Relaxed surfaces of RbLaZrO4 (P-421m)

Miller indices refer to the conventional cell with roughly a = 5.8 Å, c = 13.8 Å. A slab's termination, or an adsorbate's site, needn't be the most stable one. Unless it was free, the lattice is the bulk crystal's, which may come from another functional.

A (001) slab (4 La, 16 O, 4 Rb and 4 Zr atoms), relaxed in r2SCAN:
28
Lattice="5.7852 0 0 0 5.7852 0 0 0 27.3577" pbc="T T F"
Rb 4.28 1.388 7.946
Rb 1.505 4.397 7.946
O 1.326 1.566 8.39
O 4.459 4.219 8.39
Zr 1.415 1.478 10.282
Zr 4.37 4.308 10.282
O 2.893 0 10.472
O 0 0 10.777
O 2.893 2.893 10.777
O 0 2.893 10.985
La 4.219 1.327 12.308
La 1.566 4.458 12.308
O 1.761 1.132 12.82
O 4.024 4.653 12.82
O 4.653 1.761 14.538
O 1.132 4.024 14.538
La 1.327 1.566 15.05
La 4.458 4.219 15.05
O 2.893 0 16.373
O 0 0 16.58
O 2.893 2.893 16.58
O 0 2.893 16.886
Zr 4.308 1.415 17.076
Zr 1.478 4.37 17.076
O 4.219 1.326 18.968
O 1.566 4.459 18.968
Rb 1.388 1.505 19.412
Rb 4.397 4.28 19.412

A (110) slab (12 La, 48 O, 12 Rb and 12 Zr atoms), relaxed in r2SCAN with the first 28 atoms held:
84
Lattice="8.1815 0 0 0 13.9206 0 0 0 26.57" pbc="T T F"
La 4.261 1.371 12.041
La 8.011 1.371 12.041
O 2.045 2.689 12.041
O 6.136 3.205 12.041
Rb 4.204 5.729 12.041
Rb 8.068 5.729 12.041
O 4.27 8.63 12.041
O 8.002 8.63 12.041
Zr 4.137 10.526 12.041
Zr 8.135 10.526 12.041
O 2.045 10.716 12.041
O 6.136 11.232 12.041
O 0.443 13.06 12.041
O 3.648 13.06 12.041
O 6.136 0.861 13.643
O 2.045 5.291 13.907
La 2.045 12.55 13.916
Zr 2.045 3.395 14.04
Rb 2.045 8.192 13.973
O 0 2.9 14.086
O 4.091 2.9 14.086
Zr 6.136 3.395 14.133
O 0 11.021 14.086
O 4.091 11.021 14.086
Rb 6.136 8.192 14.199
O 6.136 5.291 14.265
La 6.136 12.55 14.256
O 2.045 0.861 14.529
O 6.136 11.005 7.807
O 2.045 11.103 7.841
O 2.045 2.896 7.946
Rb 0.099 5.917 7.921
Rb 3.992 5.917 7.921
O 0.064 8.732 7.921
O 4.027 8.732 7.921
O 6.136 2.532 8.038
Zr 0.02 10.605 7.998
Zr 4.071 10.605 7.998
La 0.096 1.388 8.209
La 3.995 1.388 8.209
O 4.172 13.134 8.516
O 8.101 13.134 8.516
O 6.136 5.333 9.65
O 2.045 0.959 9.75
Rb 6.136 8.283 9.846
Zr 6.136 3.432 9.928
La 6.136 12.567 9.854
O 4.098 2.968 10.023
O 8.175 2.968 10.023
Zr 2.045 3.4 9.996
O 2.045 5.325 9.961
Rb 2.045 8.336 10.02
O 4.12 10.837 9.979
O 8.152 10.837 9.979
La 2.045 12.596 10.063
O 6.136 0.918 10.403
O 6.136 2.91 16.142
O 2.045 11.195 16.11
O 4.499 13.023 16.052
O 7.773 13.023 16.052
La 0.123 1.362 16.205
La 3.968 1.362 16.205
O 2.045 3.243 16.161
Rb 0.039 5.642 16.2
Rb 4.051 5.642 16.2
Zr 0.021 10.537 16.177
Zr 4.07 10.537 16.177
O 6.136 10.72 16.166
O 0.135 8.625 16.309
O 3.955 8.625 16.309
O 2.045 0.734 17.6
O 6.136 0.902 17.91
La 6.136 12.637 17.87
Zr 6.136 3.239 18.121
Zr 2.045 3.466 18.146
O 6.136 5.134 18.112
Rb 6.136 7.999 18.099
La 2.045 12.485 18.07
O 0.066 11.239 18.158
O 4.024 11.239 18.158
O 0.046 2.917 18.268
O 4.045 2.917 18.268
O 2.045 5.33 18.281
Rb 2.045 8.089 18.295

A (111) slab (12 La, 48 O, 12 Rb and 12 Zr atoms), relaxed in r2SCAN with the first 31 atoms held:
84
Lattice="8.1815 0 0 4.0907 14.5092 0 0 0 27.433" pbc="T T F"
O 6.136 1.345 11.633
O 4.091 9.421 11.875
O 8.181 9.421 11.875
La 6.136 10.936 12.143
Rb 4.204 3.766 12.345
Rb 8.068 3.766 12.345
La 10.227 10.84 12.469
O 10.227 13.153 12.51
O 4.27 6.55 13.163
O 8.002 6.55 13.163
O 6.136 12.903 13.36
O 4.091 0.475 13.51
O 8.181 0.475 13.51
Zr 2.045 0.964 13.605
Zr 6.136 0.937 13.694
Zr 4.137 8.369 13.698
Zr 8.135 8.369 13.698
O 10.227 8.551 13.751
O 6.136 9.046 13.897
O 2.045 2.82 14.012
O 6.136 2.719 14.356
O 3.648 10.8 14.412
O 8.625 10.8 14.412
Rb 2.045 5.585 14.893
La 4.261 12.941 15.041
La 8.011 12.941 15.041
Rb 6.136 5.521 15.11
O 10.227 14.206 15.413
O 2.045 0.191 15.558
O 4.091 8.267 15.8
O 8.181 8.267 15.8
O 4.036 10.825 8.101
O 8.237 10.825 8.101
Rb 4.046 5.05 8.434
Rb 8.226 5.05 8.434
La 10.227 11.914 8.507
La 6.136 11.957 8.694
O 3.95 7.63 9.331
O 8.322 7.63 9.331
O 6.136 14.14 9.261
O 4.133 1.625 9.391
O 8.139 1.625 9.391
O 10.227 13.988 9.54
Zr 2.045 1.793 9.646
Zr 6.136 1.946 9.732
O 2.045 3.747 9.731
Zr 4.066 9.472 9.727
Zr 8.206 9.472 9.727
O 6.136 3.871 9.84
O 6.136 9.748 9.847
O 10.227 10.134 10.01
O 4.487 11.92 10.619
O 7.785 11.92 10.619
Rb 6.136 6.786 10.949
La 3.978 14.055 11.086
La 8.294 14.055 11.086
Rb 2.045 6.724 11.151
O 2.045 1.146 11.527
La 10.227 9.897 16.132
Rb 3.997 2.582 16.283
Rb 8.275 2.582 16.283
La 6.136 9.801 16.358
O 6.136 12.042 16.421
O 10.227 11.922 17.057
O 4.043 5.625 17.446
O 8.229 5.625 17.446
O 4.105 13.928 17.397
O 8.168 13.928 17.397
Zr 10.227 14.386 17.572
Zr 4.068 7.555 17.664
Zr 8.205 7.555 17.664
Zr 6.136 14.44 17.666
O 6.136 1.755 17.839
O 4.206 9.867 17.912
O 8.067 9.867 17.912
O 6.136 7.685 17.995
O 10.227 7.803 18.065
O 2.045 1.75 18.181
Rb 6.136 4.357 18.76
La 4 11.972 18.753
La 8.273 11.972 18.753
Rb 2.045 4.397 18.9
O 6.136 12.957 19.165
O 10.227 13.217 19.34

A (212) slab (20 La, 80 O, 20 Rb and 20 Zr atoms), relaxed in r2SCAN with the first 51 atoms held:
140
Lattice="12.9361 0 0 2.5872 14.8512 0 0 0 28.3789" pbc="T T F"
O 10.122 4.236 12.103
Zr 13.627 7.018 12.315
Zr 14.862 14.614 12.283
Rb 11.031 9.614 12.6
O 1.294 0.437 12.676
La 9.541 2.077 12.699
O 7.762 0.151 12.782
O 4.358 9.221 12.8
O 3.094 2.72 12.966
O 13.162 4.589 13.053
O 9.055 6.774 13.08
Rb 8.516 12.423 13.089
O 14.82 12.881 13.062
La 7.061 5.172 13.158
O 2.587 6.577 13.154
Zr 3.249 0.183 13.413
O 7.255 2.878 13.39
Zr 4.483 7.459 13.5
O 11.642 1.085 13.815
O 5.174 0.888 13.888
La 0.808 2.565 14.012
Rb 1.905 10.14 14.014
O 5.878 13.213 13.956
La 11.049 5.51 14.068
O 8.579 9.712 14.119
O 6.468 7.511 14.187
Rb 12.182 12.849 14.234
O 12.936 7.225 14.293
O 4.948 5.137 14.528
Zr 7.1 0.664 14.708
Zr 8.453 7.92 14.74
Rb 5.857 10.516 15.025
O 9.055 1.338 15.101
La 4.366 2.978 15.124
O 2.587 1.053 15.207
O 12.119 10.123 15.225
O 10.856 3.622 15.391
O 7.988 5.49 15.478
O 3.881 7.676 15.505
Rb 3.341 13.325 15.514
O 9.645 13.782 15.487
La 1.887 6.073 15.583
O 10.349 7.478 15.579
Zr 11.01 1.084 15.838
O 2.081 3.779 15.815
Zr 12.245 8.36 15.925
O 6.468 1.987 16.24
O 12.936 1.789 16.313
La 8.57 3.467 16.437
Rb 9.666 11.041 16.439
O 13.64 14.114 16.381
O 13.829 6.008 7.513
O 14.978 14.232 7.627
Rb 11.507 7.232 7.775
Rb 5.787 10.298 7.917
O 6.584 4.696 8.416
La 4.774 3.263 8.502
Zr 3.402 13.335 8.643
Zr 2.001 5.334 8.843
O 5.123 14.394 8.874
O 5.037 1.152 8.977
O 3.414 11.425 8.954
La 10.992 0.578 9.109
O 10.69 2.835 9.073
O 3.942 5.752 9.08
O 11.838 13.969 9.145
O 2.342 3.36 9.25
O 6.008 7.954 9.301
Rb 9.713 11.238 9.29
La 8.677 3.865 9.418
O 7.126 12.162 9.386
O 10.321 5.593 9.511
Zr 7.131 14.078 9.653
Zr 5.944 6.144 9.798
Rb 3.284 8.735 10.096
O 2.666 14.114 10.347
La 1.824 1.279 10.411
O 9.59 8.533 10.38
Rb 13.661 11.513 10.514
O 8.985 14.125 10.524
O 8.202 1.96 10.65
O 1.301 5.799 10.645
O 5.205 3.675 10.727
La 12.001 4.197 10.683
O 7.764 5.779 10.794
Zr 11.015 14.037 10.945
Zr 9.691 6.751 11.037
O 12.686 1.989 11.051
O 3.775 0.024 11.385
O 10.377 0.024 11.499
Rb 7.101 9.257 11.468
O 11.125 12.213 11.545
La 6.077 1.581 11.558
O 13.859 8.796 11.705
La 3.35 4.657 11.808
O 5.133 6.335 11.814
O 11.638 6.649 11.816
Rb 4.432 11.978 11.781
La 5.849 6.493 16.496
O 3.405 10.701 16.534
O 14.213 8.386 16.583
O 7.909 8.431 16.699
Rb 7.026 13.722 16.763
O 12.6 6.104 17.088
Zr 1.904 1.43 17.163
Zr 3.294 8.916 17.217
O 3.903 2.118 17.461
O 10.356 2.06 17.589
La 12.31 3.824 17.586
O 5.682 4.51 17.604
Rb 13.606 11.443 17.594
La 9.584 6.866 17.845
O 2.739 6.244 17.911
O 5.244 8.599 17.868
O 11.542 8.666 17.895
O 4.381 14.571 17.977
Zr 5.837 1.871 18.312
Rb 11.32 14.227 18.295
O 9.236 4.728 18.439
Zr 7.14 9.025 18.451
O 7.062 10.949 18.474
O 1.406 2.866 18.573
La 3.347 4.136 18.626
O 7.226 6.799 18.733
O 5.912 0.054 18.774
O 7.754 2.575 18.845
La 13.727 7.585 18.912
O 2.35 9.19 18.949
Rb 4.421 11.862 18.897
O 11.026 11.436 19.225
O 9.06 8.77 19.404
Zr 9.852 2.509 19.468
La 6.955 4.716 19.532
Zr 10.939 9.561 19.586
O 11.542 3.49 19.719
O 5.155 3.195 19.839
Rb 8.618 12.61 20.132
Rb 12.912 1.057 20.313
O 10.118 0.903 20.364
O 12.349 8.6 20.512

A (100) slab (8 La, 32 O, 8 Rb and 8 Zr atoms), relaxed in r2SCAN with the first 24 atoms held:
56
Lattice="5.7852 0 0 0 13.9206 0 0 0 27.4704" pbc="T T F"
O 4.026 0.861 11.976
La 1.567 1.371 12.169
Rb 1.526 5.729 12.209
O 1.573 8.63 12.162
Zr 4.372 3.395 12.322
Zr 1.479 10.526 12.256
O 4.466 5.291 12.416
Rb 4.419 8.192 12.369
La 4.459 12.55 12.409
O 1.133 13.06 12.602
O 0 2.689 13.735
O 2.893 2.9 13.735
O 0 10.716 13.735
O 2.893 11.021 13.735
O 4.652 13.06 14.868
Zr 1.413 3.395 15.149
O 1.32 5.291 15.055
Rb 1.366 8.192 15.101
La 1.326 12.55 15.061
Zr 4.306 10.526 15.214
La 4.219 1.371 15.302
Rb 4.259 5.729 15.261
O 4.212 8.63 15.308
O 1.76 0.861 15.495
O 3.14 2.879 8.269
O 2.433 11.027 8.264
Rb 1.4 8.306 9.045
O 4.75 12.874 9.07
O 1.364 5.284 9.228
Rb 4.317 5.766 9.164
O 4.367 8.875 9.262
Zr 4.067 10.756 9.348
Zr 1.612 3.416 9.407
La 1.271 12.561 9.418
La 4.145 1.279 9.523
O 1.754 0.901 9.798
O 5.678 2.889 10.664
O 0.02 11.025 10.817
O 2.919 11.301 10.941
O 2.778 3.266 11
O 5.709 2.89 16.499
O 0.109 10.874 16.474
O 2.825 3.168 16.713
O 3.035 11.189 16.807
O 1.06 13.011 17.815
O 4.019 1.004 17.918
La 1.574 1.345 17.883
Zr 1.321 10.567 18.018
Zr 4.593 3.303 18.119
O 1.578 8.692 18.066
La 4.595 12.591 18.065
O 4.429 5.196 18.255
Rb 1.55 5.649 18.286
Rb 4.417 8.176 18.342
O 0.366 2.809 19.201
O 5.583 10.938 19.241

A (210) slab (16 La, 64 O, 16 Rb and 16 Zr atoms), relaxed in r2SCAN with the first 48 atoms held:
112
Lattice="12.9361 0 0 0 13.9206 0 0 0 26.2488" pbc="T T F"
Zr 3.278 3.395 11.199
O 3.404 5.291 11.241
Rb 3.341 8.192 11.22
Zr 9.687 10.526 11.228
La 3.395 12.55 11.238
La 9.648 1.371 11.345
Rb 9.666 5.729 11.291
O 9.645 8.63 11.354
O 5.174 2.689 11.831
O 11.642 2.9 11.831
O 5.174 10.716 11.831
O 11.642 11.021 11.831
La 0.701 1.371 12.316
O 0.704 8.63 12.308
O 6.945 5.291 12.421
Rb 0.683 5.729 12.37
Rb 7.008 8.192 12.442
Zr 0.662 10.526 12.433
La 6.953 12.55 12.424
Zr 7.071 3.395 12.463
O 7.535 0.861 12.618
O 0.507 13.06 12.898
O 2.587 2.9 13.124
O 9.055 3.205 13.124
O 2.587 11.021 13.124
O 9.055 11.232 13.124
O 4.668 13.06 13.351
O 10.575 0.861 13.631
Zr 11.04 3.395 13.786
O 11.166 5.291 13.828
Rb 11.103 8.192 13.807
Zr 4.513 10.526 13.815
La 11.157 12.55 13.825
La 4.474 1.371 13.933
Rb 4.492 5.729 13.879
O 4.471 8.63 13.941
O 0 2.689 14.418
O 6.468 2.9 14.418
O 0 10.716 14.418
O 6.468 11.021 14.418
La 8.462 1.371 14.903
O 8.465 8.63 14.895
O 1.77 5.291 15.008
Rb 8.444 5.729 14.958
Rb 1.833 8.192 15.029
Zr 8.423 10.526 15.021
La 1.779 12.55 15.011
Zr 1.896 3.395 15.05
O 7.796 4.571 7.973
O 0.346 2.913 8.128
O 1.236 9.295 8.141
O 6.865 11.041 8.117
Rb 8.34 8.604 8.273
O 1.06 12.751 8.28
O 7.632 1.071 8.416
Rb 1.771 5.344 8.373
Zr 8.448 2.952 8.612
Zr 1.938 10.949 8.619
La 1.679 1.324 8.84
La 8.292 12.525 8.835
O 10.239 11.004 9.238
O 3.827 2.699 9.276
O 10.297 2.8 9.311
O 3.835 11.042 9.258
Rb 5.861 5.692 9.621
Rb 12.188 8.221 9.688
O 5.922 8.589 9.73
Zr 12.246 3.41 9.799
O 12.236 5.318 9.83
Zr 5.806 10.487 9.76
La 5.688 1.378 9.851
La 12.093 12.535 9.873
O 12.649 0.79 10.166
O 5.776 13.099 10.313
O 7.644 2.936 10.482
O 1.242 11.177 10.527
O 1.29 3.123 10.632
O 7.724 11.021 10.651
O 9.754 13.141 10.77
O 2.821 0.774 11.032
O 2.409 0.853 14.978
O 8.413 13.024 15.268
O 10.298 3.088 15.68
O 10.372 10.887 15.739
O 3.868 11.154 15.677
O 3.867 3.178 15.846
O 12.026 12.967 16.128
O 5.348 0.899 16.246
Zr 5.904 3.389 16.283
Zr 12.339 10.41 16.288
O 5.825 5.281 16.415
O 12.085 8.544 16.516
La 5.915 12.429 16.453
La 12.132 1.528 16.562
Rb 5.924 8.381 16.558
Rb 12.261 5.57 16.655
O 1.327 2.649 16.908
O 7.856 11.021 16.961
O 9.725 0.895 17.05
O 7.611 2.831 17.148
O 1.165 10.811 17.054
La 9.652 12.688 17.187
O 2.604 13.038 17.224
La 3.143 1.166 17.263
Rb 3.294 6.019 17.49
Zr 9.597 3.375 17.568
O 9.607 5.275 17.564
Rb 9.554 8.02 17.582
O 3.418 8.848 17.557
Zr 3.204 10.751 17.563
O 4.899 11.552 18.22
O 11.345 2.805 18.258

A (210) slab (16 La, 64 O, 16 Rb and 16 Zr atoms), relaxed in r2SCAN with the first 36 atoms held:
112
Lattice="12.9361 0 0 0 13.9206 0 0 0 26.2488" pbc="T T F"
O 7.535 0.861 11.324
O 0.507 13.06 11.604
O 2.587 2.9 11.831
O 9.055 3.205 11.831
O 2.587 11.021 11.831
O 9.055 11.232 11.831
O 4.668 13.06 12.057
O 10.575 0.861 12.337
Zr 11.04 3.395 12.492
O 11.166 5.291 12.534
Rb 11.103 8.192 12.513
Zr 4.513 10.526 12.522
La 11.157 12.55 12.531
La 4.474 1.371 12.639
Rb 4.492 5.729 12.585
O 4.471 8.63 12.648
O 0 2.689 13.124
O 6.468 2.9 13.124
O 0 10.716 13.124
O 6.468 11.021 13.124
La 8.462 1.371 13.61
O 8.465 8.63 13.601
O 1.77 5.291 13.715
Rb 8.444 5.729 13.664
Rb 1.833 8.192 13.735
Zr 8.423 10.526 13.727
La 1.779 12.55 13.717
Zr 1.896 3.395 13.756
O 2.361 0.861 13.911
O 8.268 13.06 14.192
O 10.349 2.9 14.418
O 3.881 3.205 14.418
O 10.349 11.021 14.418
O 3.881 11.232 14.418
O 12.429 13.06 14.644
O 5.401 0.861 14.925
O 4.141 11.193 7.997
O 10.502 2.603 8.081
Rb 5.906 5.784 8.444
Rb 12.19 8.004 8.534
O 5.768 8.529 8.524
O 12.114 5.234 8.586
Zr 12.215 3.339 8.652
Zr 5.819 10.418 8.651
La 5.838 1.297 8.829
La 12.259 12.647 8.785
O 12.353 0.808 9.221
O 5.838 13.106 9.187
O 3.537 1.118 9.284
O 7.623 2.734 9.27
O 1.245 2.964 9.294
O 7.722 10.955 9.272
O 1.231 11.451 9.315
O 10.019 12.818 9.361
O 3.519 5.023 9.534
Rb 3.284 8.157 9.723
O 9.868 8.837 9.746
La 3.44 12.468 9.716
Rb 9.627 5.547 9.757
La 9.722 1.396 9.869
Zr 3.161 3.187 9.898
Zr 9.602 10.724 9.951
O 5.162 10.686 10.54
O 11.661 11.041 10.507
O 5.162 2.749 10.609
O 11.659 3.021 10.577
O 0.732 8.631 10.863
O 6.997 5.323 11.031
Rb 0.707 5.689 10.988
La 0.57 1.375 11.124
Zr 7.108 3.401 11.149
Rb 7.138 8.186 11.055
Zr 0.695 10.544 11.111
La 6.954 12.57 11.149
La 5.832 12.528 14.949
La 12.087 1.391 15.072
Zr 5.843 3.362 15.13
Rb 5.805 8.217 15.201
Zr 12.285 10.504 15.156
O 5.948 5.27 15.327
Rb 12.181 5.693 15.269
O 12.186 8.601 15.434
O 7.767 2.64 15.615
O 1.287 10.955 15.586
O 1.27 2.948 15.702
O 7.795 10.725 15.74
O 9.981 0.865 16.103
La 3.252 1.304 16.159
La 9.711 12.587 16.213
O 9.487 5.214 16.348
O 3.206 8.676 16.286
O 2.85 13.027 16.275
Rb 3.243 5.681 16.426
Zr 3.201 10.593 16.448
Zr 9.652 3.316 16.478
Rb 9.559 8.188 16.52
O 5.195 11.084 16.91
O 11.729 11.458 16.927
O 5.3 2.621 17.015
O 11.659 3.068 16.985
La 7.207 1.351 17.503
La 0.893 12.588 17.491
Zr 0.604 3.071 17.612
Zr 7.039 10.85 17.592
O 7.74 12.804 17.677
O 1.28 1.156 17.808
Rb 0.923 8.375 17.934
Rb 7.233 5.441 17.979
O 8.608 2.852 18.164
O 1.337 4.707 18.151
O 2.173 10.927 18.157
O 7.617 9.215 18.285

A (211) slab (20 La, 80 O, 20 Rb and 20 Zr atoms), relaxed in r2SCAN with the first 51 atoms held:
140
Lattice="12.9361 0 0 -5.1744 14.159 0 0 0 28.4853" pbc="T T F"
Zr 9.658 5.108 12.072
Zr 7.1 12.366 12.099
La 3.288 3.091 12.298
Rb 0.754 10.07 12.517
O 7.058 10.525 12.569
O -3.881 12.963 12.601
O 10.122 2.645 12.687
O 2.587 12.663 12.656
O 5.174 4.742 12.813
O -1.294 5.042 12.757
La 9.541 0.416 12.904
Rb 7.079 7.661 13.037
O 0.817 7.221 13.068
O 3.094 1.004 13.277
Zr -1.926 12.586 13.284
Zr 0.691 5.35 13.373
O -1.884 10.699 13.506
O 7.255 1.086 13.723
O 0.226 2.83 13.684
Rb 4.42 10.293 13.718
O 6.468 13.406 13.834
La 7.061 3.386 13.887
O 0 13.199 13.873
O 2.587 4.771 14.123
O 9.055 4.978 14.085
Rb -1.905 7.858 14.098
O 4.358 7.437 14.228
La 0.808 0.672 14.282
Zr 4.483 5.581 14.616
Zr 1.926 12.839 14.642
La 11.049 3.564 14.841
Rb 8.516 10.542 15.061
O 1.884 10.997 15.113
O 3.881 13.436 15.144
O 4.948 3.117 15.231
O -2.587 13.136 15.2
O 6.468 5.514 15.301
La 4.366 0.888 15.448
O 0 5.215 15.356
O 8.579 7.694 15.611
Rb 1.905 8.134 15.581
O 10.856 1.476 15.821
Zr 5.836 13.059 15.827
Zr 8.453 5.822 15.916
O 5.878 11.172 16.05
O 7.988 3.302 16.227
O 2.081 1.559 16.266
Rb -0.754 10.766 16.262
La 1.887 3.859 16.431
O 7.762 13.672 16.416
O 1.294 13.879 16.378
O 10.688 5.421 7.474
O 7.088 12.758 7.49
Rb 2.214 10.671 7.806
Rb 4.453 6.462 8.008
Rb -0.509 7.613 8.158
Zr 8.489 11.668 8.312
O 10.142 2.042 8.397
Zr 11.096 3.845 8.398
O 8.34 9.772 8.467
O -0.385 10.66 8.463
O 1.852 6.063 8.619
O 4.996 0.119 8.77
Rb 8.592 6.895 8.826
O 4.033 12.384 8.849
O -2.709 12.65 8.753
La 4.642 2.267 8.962
O 0.029 3.58 9.044
O 6.474 3.795 9.039
La 5.737 13.767 9.034
Zr -0.627 12.355 9.305
Zr 1.824 4.423 9.581
La 8.345 2.575 9.906
O 2.467 2.243 9.985
O 3.893 4.517 10.021
Rb 5.951 9.625 10.013
O 7.8 12.249 10.104
O 10.289 4.174 10.216
O 5.973 6.679 10.297
O 1.227 12.315 10.251
La -3.385 14.133 10.499
Zr 3.238 12.067 10.698
O 8.285 0.558 10.799
Zr 5.869 4.838 10.784
O 3.328 10.158 10.838
O 12.51 0.649 11.114
O 5.358 2.304 11.155
Rb -3.283 9.744 11.175
O -1.369 12.865 11.24
O 5.199 12.742 11.335
La -0.734 2.88 11.484
O 1.324 4.515 11.497
O 7.753 4.284 11.554
O 9.442 6.925 11.597
Rb 3.182 7.406 11.568
La 6.031 0.082 11.777
O 10.335 5.203 16.64
O 3.834 5.482 16.597
La 8.493 1.159 16.83
O -0.851 7.924 16.839
Rb 5.816 8.341 16.837
Zr -0.724 6.047 17.19
Zr -3.274 13.214 17.21
La 5.842 4.162 17.451
O -1.289 13.809 17.575
O -0.162 3.521 17.743
O 5.193 13.711 17.73
O 1.268 5.907 17.751
O -3.299 11.404 17.812
O 7.821 5.876 17.869
La 12.316 1.285 18.029
Rb 3.367 11.032 18.043
O 5.629 1.914 18.13
O 3.198 8.255 18.077
Rb 9.664 8.492 18.272
Zr 0.641 13.454 18.42
Zr 3.239 6.417 18.543
O 0.469 11.583 18.709
O 2.722 3.664 18.75
O 1.461 0.185 18.851
La 9.536 4.46 19.016
O 5.157 5.985 19.04
O 2.543 14.01 18.994
La 3.361 1.498 19.059
O 9.096 2.078 19.087
O -1.226 5.755 19.153
Rb 6.974 11.096 19.343
O 7.148 8.349 19.409
Rb 0.754 8.715 19.377
O 7.008 4.005 19.632
Zr 7.06 6.483 19.69
Zr 4.645 13.97 19.66
La 0.751 4.671 19.775
O 5.032 0.198 20.138
O 11.479 0.807 20.053
La 6.941 1.919 20.102
O 2.143 6.278 20.245
Rb -1.866 11.99 20.27
O 4.737 12.246 20.341
O 8.791 5.943 20.487
